Relaxed structures from a DFT study of an O vacancy near the interface of amorphous HfO2 on amorphous InGa3Zn2O8

They can include metastable forms and reference structures, such as a clean host or a free molecule. Learned potentials proposed many of the starting structures, and made any amorphous part.

A periodic cell (Ga60Hf80In20O319Zn40, charge +2), relaxed in HSE06:
519
Lattice="11 11 0 -11 11 0 0 0 25.96" pbc="T T T"
O -4.758 8.439 0.01
O 6.275 8.375 0.005
Ga 0.813 4.843 0.205
Ga 0.871 15.861 0.198
O 0.652 1.373 0.398
O 0.62 12.341 0.396
O 4.33 5.823 0.53
Ga -9.212 9.381 0.557
Ga 1.781 9.375 0.568
O -6.707 11.028 0.648
O 4.309 11.011 0.644
O 4.487 16.777 0.728
O 3.435 8.493 0.847
O 0.536 19.051 0.813
O 0.44 8.128 0.915
O -7.571 8.49 0.908
O -0.762 5.838 0.977
Zn -6.215 12.946 0.994
Zn 4.759 12.913 0.99
O -0.744 16.848 0.966
In -1.257 2.444 1.109
In -1.26 13.425 1.105
O -3.302 9.971 1.31
O 7.683 9.989 1.287
O 1.793 5.512 1.663
O -3.842 5.85 1.699
Zn -3.723 11.834 1.704
Zn 7.274 11.875 1.699
O 1.821 16.507 1.683
Zn 7.048 7.949 1.791
Zn -3.963 7.971 1.78
In -1.232 9.808 1.847
In 9.747 9.829 1.84
O -3.887 16.787 1.78
O -10.01 10.375 1.938
O 1.055 10.388 1.971
Ga -6.524 9.784 2.075
Ga 4.501 9.789 2.068
O 6.212 13.639 2.139
Zn 5.687 15.592 2.099
Ga -9.599 12.302 2.15
Ga 1.404 12.296 2.151
O -7.847 13.048 2.176
O 3.152 13.03 2.188
O -4.717 13.507 2.191
In 3.498 6.75 2.331
Ga 0.528 6.788 2.308
O -2.026 7.776 2.323
Ga 0.506 17.771 2.272
O -2.014 18.797 2.319
O 0.581 3.047 2.393
O 0.589 14.018 2.409
Ga -2.126 5.626 2.535
O -1.655 11.864 2.506
O 9.324 11.874 2.477
Ga -2.103 16.609 2.524
In 3.452 17.773 2.46
O -2.097 3.739 2.554
O -2.091 14.719 2.555
Zn -5.041 15.399 2.645
Zn 2.611 3.854 2.691
Zn 2.609 14.84 2.719
O 5.201 8.077 2.827
O -5.806 8.075 2.867
O -5.258 11.003 2.997
O 5.775 11.068 2.976
O 1.792 7.85 3.118
O 1.706 18.856 3.146
O 4.218 4.941 3.34
O -7.705 10.186 3.434
O 4.207 15.913 3.377
O 3.372 10.174 3.474
O -0.416 5.825 3.57
Zn 7.547 13.889 3.618
O -0.407 16.788 3.552
Ga 1.564 9.647 3.723
Ga -9.517 9.659 3.722
Zn -6.953 12.004 3.686
Zn 4.064 12.024 3.706
Zn -3.218 13.69 3.735
Ga 0.146 4.086 3.891
Ga 0.147 15.062 3.895
O -0.73 9.614 3.971
O -0.731 20.648 3.975
O 1.186 11.745 4.101
O -9.845 11.766 4.075
O -2.833 6.044 4.295
O -2.798 17.071 4.281
O 1.891 4.296 4.548
In -1.968 7.94 4.494
Ga -4.271 10.629 4.466
Ga 6.731 10.654 4.467
In -0.886 11.736 4.529
In 10.075 11.803 4.513
In -1.982 18.979 4.487
O 1.877 15.256 4.588
Ga -5.57 7.866 4.714
Ga 5.39 7.879 4.695
O -3.913 8.871 4.688
O 7.056 8.883 4.651
O -4.483 14.694 4.823
O 3.485 6.922 4.896
O -2.982 11.971 4.941
O 3.453 17.892 4.885
O -0.76 2.974 5.037
O 8.019 11.953 4.953
O -0.805 13.955 5.029
Ga 3.441 5.088 5.146
O 6.601 14.564 5.097
Ga 3.441 16.05 5.172
O -7.305 12.954 5.261
O 3.695 12.959 5.287
Ga -3.781 16.219 5.522
Ga -3.791 5.189 5.564
O 1.603 9.286 5.573
O 1.596 20.306 5.578
O -5.114 6.431 5.721
O 5.912 6.463 5.706
O -5.122 11.22 5.98
O 5.866 11.23 5.983
In 1.924 12.243 6.03
In -9.09 12.251 6.012
Ga 2.76 8.031 6.144
Zn -5.911 13.932 6.093
Ga 2.741 19.027 6.12
Zn 5.071 13.907 6.183
O -6.441 8.688 6.331
O 4.566 8.698 6.348
O -1.287 18.9 6.442
O -1.279 7.889 6.451
O -0.2 0.33 6.561
O -0.195 11.303 6.562
Zn 0.016 9.295 6.694
Zn -0.003 20.322 6.682
Ga -0.556 3.396 6.808
O 4.096 4.537 6.799
Ga -3.559 12.059 6.789
Ga 7.442 12.087 6.771
Ga -0.558 14.384 6.8
O 4.067 15.527 6.843
Ga -6.268 10.367 7.108
Ga 4.741 10.376 7.122
O -3.05 16.161 7.225
O 1.062 2.649 7.301
O -0.469 5.141 7.298
O -3.064 5.18 7.281
O 1.041 13.619 7.318
O -0.465 16.129 7.295
Zn -5.353 7.224 7.419
Zn 5.659 7.242 7.409
O -7.976 11.006 7.379
O 3.023 10.991 7.398
O -4.662 13.36 7.496
O -1.908 2.324 7.586
Ga -1.887 6.606 7.62
O -1.906 13.305 7.577
O 6.322 13.311 7.583
Ga -1.877 17.6 7.6
O 2.033 7.439 7.718
O 2.04 18.427 7.707
O -2.682 10.739 7.788
O 8.304 10.751 7.796
O -3.605 7.64 8.23
O 7.404 7.626 8.239
Ga -1.075 11.628 8.206
Ga 9.908 11.641 8.205
Zn 0.914 5.898 8.28
Zn 0.923 16.891 8.272
O -5.212 10.415 8.592
O 5.781 10.381 8.618
In -3.315 3.599 8.687
Ga 4.227 4.67 8.738
O 0.402 9.811 8.67
In -3.297 14.606 8.66
O 0.403 20.81 8.66
Ga 4.204 15.664 8.778
O 4.543 6.649 8.881
O -6.458 6.656 8.899
Ga -3.559 9.403 8.854
Ga 7.451 9.399 8.862
Ga -8.803 10.343 8.893
Ga 2.201 10.332 8.916
Zn 1.777 2.662 9.012
Zn 1.774 13.652 9.024
Zn -5.537 12.56 9.143
O -7.219 13.883 9.13
O -0.813 6.895 9.215
Zn 5.478 12.523 9.192
O 3.768 13.869 9.158
O -0.808 17.891 9.2
Ga 2.848 7.384 9.449
Ga 2.847 18.394 9.441
O -4.973 15.635 9.543
O 2.363 5.466 9.59
O -7.544 9.184 9.577
O 3.454 9.168 9.601
O 6.009 15.631 9.573
O 2.369 16.46 9.593
Ga -0.283 8.687 10.014
O -9.05 11.787 9.96
O 1.954 11.774 9.984
O -1.095 11.99 10.035
O 9.898 11.987 10.04
Ga -0.276 19.686 10.005
O -2.057 9.321 10.13
O 8.948 9.307 10.134
O -3.825 13.048 10.053
O 7.176 13.051 10.108
In -4.688 6.638 10.199
In 6.324 6.637 10.188
O -2.136 15.16 10.429
O -2.142 4.156 10.462
O -4.582 8.833 10.473
O 6.43 8.821 10.493
O 1.33 7.83 10.603
O 1.336 18.828 10.594
O 1.108 3.153 10.747
Ga -1.457 5.868 10.681
Ga -6.135 9.895 10.671
Ga 4.87 9.873 10.686
O -6.165 11.715 10.748
Ga -1.447 16.868 10.668
O 4.83 11.693 10.783
O 1.119 14.147 10.763
Ga -2.702 11.936 10.995
Ga 8.305 11.927 11.022
Zn -10.513 11.447 11.132
Zn 0.481 11.45 11.142
O -2.863 6.858 11.177
In -7.678 12.996 11.186
In 3.323 12.996 11.201
O -2.857 17.845 11.183
Ga 1.835 4.806 11.383
Ga 1.846 15.809 11.397
Zn -3.759 14.474 11.536
Zn 7.234 14.468 11.578
O 3.522 4.014 11.683
O -0.03 5.331 11.691
Ga -3.056 8.807 11.675
Ga 7.959 8.788 11.691
O 3.537 15.019 11.694
O -0.028 16.326 11.684
O 0.1 20.604 11.848
O -5.901 6.665 11.893
O 5.099 6.663 11.877
O 0.093 9.604 11.858
In -0.726 3.142 12.021
In -0.717 14.142 12.017
O -3.317 10.692 12.197
O 7.708 10.67 12.22
O -6.459 9.385 12.389
O 4.538 9.368 12.408
Ga 4.722 5.045 12.515
Ga 1.137 8.04 12.49
O -2.629 13.103 12.477
O 8.354 13.088 12.517
Ga 4.729 16.048 12.54
Ga 1.135 19.039 12.486
O -0.017 1.291 12.819
O 2.11 6.324 12.816
O 0.009 12.297 12.838
O 2.11 17.326 12.812
O -8.191 11.943 12.897
O 2.836 11.974 12.941
O -4.79 15.082 12.959
O 6.223 15.102 13.005
Zn 5.704 8.046 13.204
Zn -5.301 8.063 13.197
O 1.28 3.724 13.331
O 1.294 14.744 13.335
O -0.398 7.413 13.419
O 7.609 8.234 13.39
O -3.395 8.261 13.372
O -0.409 18.419 13.407
Zn -0.603 10.417 13.47
Zn 10.38 10.397 13.462
Zn -7.557 10.222 13.61
Zn 3.451 10.236 13.617
O -1.29 4.191 13.813
O -1.278 15.19 13.804
Hf 0.249 5.518 13.852
Hf 0.249 16.537 13.851
Hf 1.569 1.94 14.072
O 2.117 8.618 14.058
Hf -3.577 11.784 14.073
Hf 7.427 11.795 14.092
Hf 1.58 12.979 14.095
O 2.118 19.614 14.052
O 4.296 5.225 14.364
O 4.295 16.23 14.387
Zn -2.061 7.504 14.534
Zn -2.11 18.416 14.559
Hf 3.184 6.914 14.69
O -2.073 10.672 14.726
O 8.923 10.665 14.738
O -5.257 12.996 14.71
O 5.741 13.013 14.741
Hf 3.186 17.922 14.701
O -6.062 7.919 14.983
O 4.935 7.905 14.995
Hf -5.268 14.989 15.023
O 0.499 10.744 15.097
O -10.473 10.765 15.057
Hf 5.73 15.006 15.064
O -4.852 10.594 15.282
O 6.121 10.597 15.293
O -2.511 13.118 15.326
O 8.491 13.12 15.342
O 1.654 16.693 15.349
O 1.659 5.689 15.35
O -7.695 10.566 15.515
O 3.287 10.585 15.527
O -7.949 13.416 15.472
O 3.043 13.458 15.518
O -3.673 5.031 15.635
O -0.92 5.939 15.615
O -3.673 16.038 15.562
O -0.938 16.948 15.601
O 0.428 2.167 15.748
Hf -1.86 4.075 15.804
O 0.425 13.154 15.768
Hf -1.862 15.069 15.782
Hf -9.413 9.446 16.143
Hf 1.594 9.442 16.143
Hf -1.059 11.825 16.111
Hf 9.957 11.828 16.1
Hf -6.373 11.945 16.109
Hf 4.602 11.973 16.122
O -3 7.896 16.184
O -3.121 18.782 16.225
Hf -4.817 8.832 16.434
Hf 6.134 8.86 16.448
O 2.711 7.669 16.589
O 2.717 18.666 16.6
O -0.014 8.113 16.73
O -0.014 19.099 16.708
O -0.026 4.096 17.049
Hf 0.659 6.208 17.034
O -5.565 14.949 17.018
O -0.045 15.112 17.035
Hf 1.848 2.958 17.103
O 5.414 14.946 17.069
Hf 0.677 17.198 17.058
Hf 1.824 13.971 17.156
O 10.088 10.361 17.491
O -5.479 7.158 17.578
O -0.933 10.382 17.553
O -5.021 12.187 17.614
O 5.929 12.186 17.63
O -2.526 4.238 17.741
O 5.399 7.178 17.663
O -2.554 15.303 17.7
Hf -4.113 16.666 17.737
Hf -1.872 19.478 17.749
Hf -4.138 5.571 17.835
Hf -1.864 8.473 17.796
O -1.452 1.799 17.888
O 2.207 4.831 17.948
O -6.061 9.697 17.899
O 4.897 9.707 17.912
O 7.466 9.677 17.91
O 2.189 10.021 17.919
O -8.846 10.091 17.886
O -7.465 12.869 17.863
O -1.466 12.862 17.881
O 3.473 12.855 17.901
O -3.523 9.641 17.951
O 2.166 15.814 17.999
Hf -7.296 8.06 18.432
Hf 3.652 8.107 18.434
O 1.093 1.778 18.527
O 1.028 12.735 18.574
O -2.722 6.788 18.717
O -2.762 17.846 18.709
Hf -5.683 13.827 18.768
Hf 5.261 13.813 18.816
Hf -0.92 3.595 18.894
O -0.192 5.706 18.926
O 1.664 7.464 18.948
Hf -0.949 14.685 18.885
O -0.246 16.777 18.895
O 1.681 18.516 18.988
Hf -4.569 10.926 19.222
Hf 6.407 10.934 19.236
Hf 10.073 11.367 19.255
Hf -8.309 11.498 19.289
Hf -0.893 11.474 19.25
Hf 2.655 11.49 19.328
O -4.912 15.806 19.376
O 6.152 15.683 19.477
O -0.859 19.462 19.54
O -0.813 8.313 19.605
O 3.848 17.407 19.655
Hf 1.776 5.526 19.786
O -4.057 13.084 19.805
O 6.899 13.052 19.803
Hf 1.79 16.63 19.905
O 3.638 6.38 20.027
O -6.354 11.944 19.982
O 4.6 11.915 19.994
O -7.72 9.405 20.087
O 3.258 9.36 20.113
O -2.587 10.789 20.116
O 8.355 10.793 20.122
O 0.777 10.72 20.157
O -10.2 10.791 20.171
O -2.075 4.479 20.311
O 0.721 14.912 20.303
O -2.143 15.538 20.262
O -1.067 2.04 20.427
O 0.831 3.856 20.365
O 4.185 14.441 20.443
O -6.798 14.461 20.375
Hf -1.516 6.461 20.473
Hf 1.014 8.738 20.501
O -1.173 13.121 20.503
Hf -1.523 17.508 20.455
Hf 0.992 19.774 20.505
O -4.838 9.76 20.933
O 6.144 9.747 20.955
Hf 4.986 5.265 21.116
O -8.611 12.587 21.111
O 2.32 12.613 21.131
Hf 4.715 16.328 21.213
O 0.425 17.811 21.25
O 0.624 6.608 21.331
O -2.934 7.665 21.315
Hf -3.263 14.174 21.298
Hf 7.528 14.3 21.253
O -2.913 18.693 21.339
Hf 0.579 2.222 21.541
Hf 0.544 13.36 21.568
O 2.646 16.605 21.741
Hf -2.882 9.606 21.795
Hf 8.123 9.632 21.821
Hf 4.398 9.035 21.874
Hf -6.625 9.069 21.875
O -0.723 20.505 21.93
O -4.376 4.943 22.009
O -5.726 7.201 22.01
O 5.357 7.153 21.991
O -0.684 9.383 21.992
Hf -6.781 13.019 21.953
Hf 4.177 13.009 22.006
O -4.217 15.873 21.979
O 2.251 8.465 22.178
O 2.281 19.451 22.152
O -1.836 5.775 22.522
O -6.753 10.998 22.515
O 4.208 10.966 22.506
O -4.787 13.232 22.506
O 6.19 13.174 22.497
O -1.796 16.737 22.486
O 4.09 4.17 22.736
O -2.33 2.821 22.868
O 4.214 14.986 22.907
Hf -3.785 6.712 22.967
O -2.27 13.804 23.009
Hf -3.704 17.672 22.974
O 0.489 3.466 23.111
Hf 1.612 17.777 23.075
O 0.436 0.938 23.248
Hf 1.459 6.945 23.211
O 0.399 11.97 23.245
O 0.481 14.518 23.161
O -3.849 8.75 23.453
O 7.232 8.691 23.509
O -2.327 10.756 23.46
O 8.677 10.755 23.504
Hf -1.331 4.328 23.811
Hf -0.365 10.198 23.761
Hf -0.336 21.15 23.752
Hf -1.363 15.422 23.942
O -6.745 8.965 24.016
O 4.271 8.954 23.974
O 3.151 12.72 24.009
O -7.818 12.776 23.981
O 0.302 19.204 23.966
O 0.344 8.266 24.141
O 3.085 6.397 24.172
O 5.802 5.96 24.429
Hf -3.904 13.228 24.423
Hf 7.08 13.232 24.391
O 3.088 17.382 24.396
O -5.237 5.994 24.468
O 0.312 16.808 24.546
O 0.229 5.83 24.561
Hf -7.071 10.902 24.556
Hf 3.912 10.878 24.552
Hf 1.281 2.193 24.674
Hf 4.098 4.526 24.734
O -4.924 11.343 24.68
O 6.078 11.326 24.663
Hf 1.261 13.197 24.69
O -2.618 6.737 24.777
Hf 4.129 15.512 24.788
O -2.518 17.499 24.768
O -2.988 3.992 24.964
O -9.081 10.336 24.964
O 1.92 10.324 24.974
Hf -3.518 9.966 25.143
Hf 7.489 9.967 25.148
O -2.994 14.934 25.096
Hf 4.642 7.472 25.288
O 2.29 3.88 25.426
Hf -6.398 7.486 25.361
O 5.413 14.031 25.395
O -5.622 14.053 25.355
Hf -0.824 18.367 25.42
O -0.354 3.495 25.511
Hf -0.899 7.362 25.504
O -1.426 9.45 25.513
O 2.329 14.83 25.482
O -1.403 20.416 25.515
O -0.327 14.509 25.556
Zn -3.81 5.502 25.796
O -2.782 12.294 25.877
O 8.199 12.357 25.883
Zn -3.894 16.437 25.872
